Relaxed surfaces of YO2 (C2/m)

Miller indices refer to the conventional cell with roughly a = 6.8 Å, b = 3.7 Å, c = 6.2 Å, beta = 96.1°. A slab's termination, or an adsorbate's site, needn't be the most stable one. Unless it was free, the lattice is the bulk crystal's, which may come from another functional.

A (001) slab (8 O and 4 Y atoms), relaxed in r2SCAN:
12
Lattice="3.7514 0 0 -1.8757 3.3485 0 0 0 25.8027" pbc="T T F"
O 1.876 3.007 7.647
Y 0 1.862 8.17
O 1.876 1.013 9.479
O 0 3.059 10.18
Y 1.876 2.264 11.491
O 0 1.094 12.008
O 1.876 2.254 13.795
Y 0 1.085 14.311
O 1.876 0.289 15.623
O 0 2.336 16.324
Y 1.876 1.486 17.633
O 0 0.342 18.155

A (001) slab with F added as an adsorbate (1 F, 24 O and 12 Y atoms, net moment 1 μB), relaxed in r2SCAN with the first 24 atoms held:
37
Lattice="-5.6271 3.3485 0 -5.6271 -3.3485 0 0 0 25.8027" pbc="T T F"
O -7.503 -0.342 6.397
O -3.751 -0.342 6.397
O -5.627 3.007 6.397
Y -5.627 -1.486 6.92
Y -7.503 1.862 6.92
Y -3.751 1.862 6.92
O -9.378 1.013 8.229
O -5.627 1.013 8.229
O -1.876 1.013 8.229
O -9.378 -0.289 8.93
O -5.627 -0.289 8.93
O -1.876 -0.289 8.93
Y -7.503 -1.085 10.241
Y -3.751 -1.085 10.241
Y -5.627 2.264 10.241
O -5.627 -2.254 10.758
O -7.503 1.094 10.758
O -3.751 1.094 10.758
O -7.503 -1.094 12.545
O -3.751 -1.094 12.545
O -5.627 2.254 12.545
Y -5.627 -2.264 13.061
Y -7.503 1.085 13.061
Y -3.751 1.085 13.061
O -9.388 0.325 14.407
O -5.595 0.272 14.41
O -1.869 0.348 14.394
O -9.409 -0.963 15.01
O -5.439 -0.988 15.006
O -1.837 -0.985 15.026
Y -7.504 -2.003 16.55
Y -3.573 -1.732 16.566
Y -5.723 1.615 16.555
O -5.419 -2.835 16.827
O -7.441 0.151 16.772
O -3.905 0.488 16.878
F -1.827 -0.775 17.806

A (001) slab with F added as an adsorbate (1 F, 24 O and 12 Y atoms, net moment 1 μB), relaxed in r2SCAN with the first 24 atoms held:
37
Lattice="-5.6271 3.3485 0 -5.6271 -3.3485 0 0 0 25.8027" pbc="T T F"
O -7.503 -0.342 6.397
O -3.751 -0.342 6.397
O -5.627 3.007 6.397
Y -5.627 -1.486 6.92
Y -7.503 1.862 6.92
Y -3.751 1.862 6.92
O -9.378 1.013 8.229
O -5.627 1.013 8.229
O -1.876 1.013 8.229
O -9.378 -0.289 8.93
O -5.627 -0.289 8.93
O -1.876 -0.289 8.93
Y -7.503 -1.085 10.241
Y -3.751 -1.085 10.241
Y -5.627 2.264 10.241
O -5.627 -2.254 10.758
O -7.503 1.094 10.758
O -3.751 1.094 10.758
O -7.503 -1.094 12.545
O -3.751 -1.094 12.545
O -5.627 2.254 12.545
Y -5.627 -2.264 13.061
Y -7.503 1.085 13.061
Y -3.751 1.085 13.061
O -9.38 0.238 14.303
O -5.607 0.289 14.358
O -1.895 0.292 14.358
O -5.57 -0.996 15.053
O -1.931 -0.995 15.052
O -9.378 -0.924 15.055
Y -7.475 -1.832 16.416
Y -5.657 1.518 16.415
O -5.663 -3.016 16.799
Y -3.751 -1.77 16.81
O -7.468 0.331 16.797
O -3.753 0.52 16.81
F -3.749 -1.675 18.801

A (001) slab with F added as an adsorbate (1 F, 24 O and 12 Y atoms, net moment 1 μB), relaxed in HSE06+D4 with the first 24 atoms held:
37
Lattice="-5.6271 3.3485 0 -5.6271 -3.3485 0 0 0 25.8027" pbc="T T F"
O -7.503 -0.342 6.397
O -3.751 -0.342 6.397
O -5.627 3.007 6.397
Y -5.627 -1.486 6.92
Y -7.503 1.862 6.92
Y -3.751 1.862 6.92
O -9.378 1.013 8.229
O -5.627 1.013 8.229
O -1.876 1.013 8.229
O -9.378 -0.289 8.93
O -5.627 -0.289 8.93
O -1.876 -0.289 8.93
Y -7.503 -1.085 10.241
Y -3.751 -1.085 10.241
Y -5.627 2.264 10.241
O -5.627 -2.254 10.758
O -7.503 1.094 10.758
O -3.751 1.094 10.758
O -7.503 -1.094 12.545
O -3.751 -1.094 12.545
O -5.627 2.254 12.545
Y -5.627 -2.264 13.061
Y -7.503 1.085 13.061
Y -3.751 1.085 13.061
O -5.614 0.348 14.388
O -1.906 0.345 14.405
O -9.373 0.315 14.498
O -9.231 -0.912 14.924
O -5.528 -0.975 14.983
O -1.937 -0.974 15.007
Y -7.463 -1.985 16.55
Y -3.666 -1.653 16.586
Y -5.839 1.547 16.561
O -5.433 -2.903 16.771
O -7.539 0.169 16.822
O -3.939 0.554 16.839
F -1.894 -0.731 17.803

A (001) slab (24 O and 12 Y atoms), relaxed in HSE06+D4 with the first 24 atoms held:
36
Lattice="-5.6271 3.3485 0 -5.6271 -3.3485 0 0 0 25.8027" pbc="T T F"
O -7.503 -0.342 6.397
O -3.751 -0.342 6.397
O -5.627 3.007 6.397
Y -5.627 -1.486 6.92
Y -7.503 1.862 6.92
Y -3.751 1.862 6.92
O -9.378 1.013 8.229
O -5.627 1.013 8.229
O -1.876 1.013 8.229
O -9.378 -0.289 8.93
O -5.627 -0.289 8.93
O -1.876 -0.289 8.93
Y -7.503 -1.085 10.241
Y -3.751 -1.085 10.241
Y -5.627 2.264 10.241
O -5.627 -2.254 10.758
O -7.503 1.094 10.758
O -3.751 1.094 10.758
O -7.503 -1.094 12.545
O -3.751 -1.094 12.545
O -5.627 2.254 12.545
Y -5.627 -2.264 13.061
Y -7.503 1.085 13.061
Y -3.751 1.085 13.061
O -9.378 0.296 14.369
O -5.627 0.296 14.369
O -1.876 0.296 14.369
O -9.378 -0.989 15.04
O -5.627 -0.989 15.04
O -1.876 -0.989 15.04
Y -7.503 -1.832 16.349
Y -3.751 -1.832 16.349
Y -5.627 1.516 16.349
O -5.627 -2.98 16.864
O -7.503 0.369 16.864
O -3.751 0.369 16.864
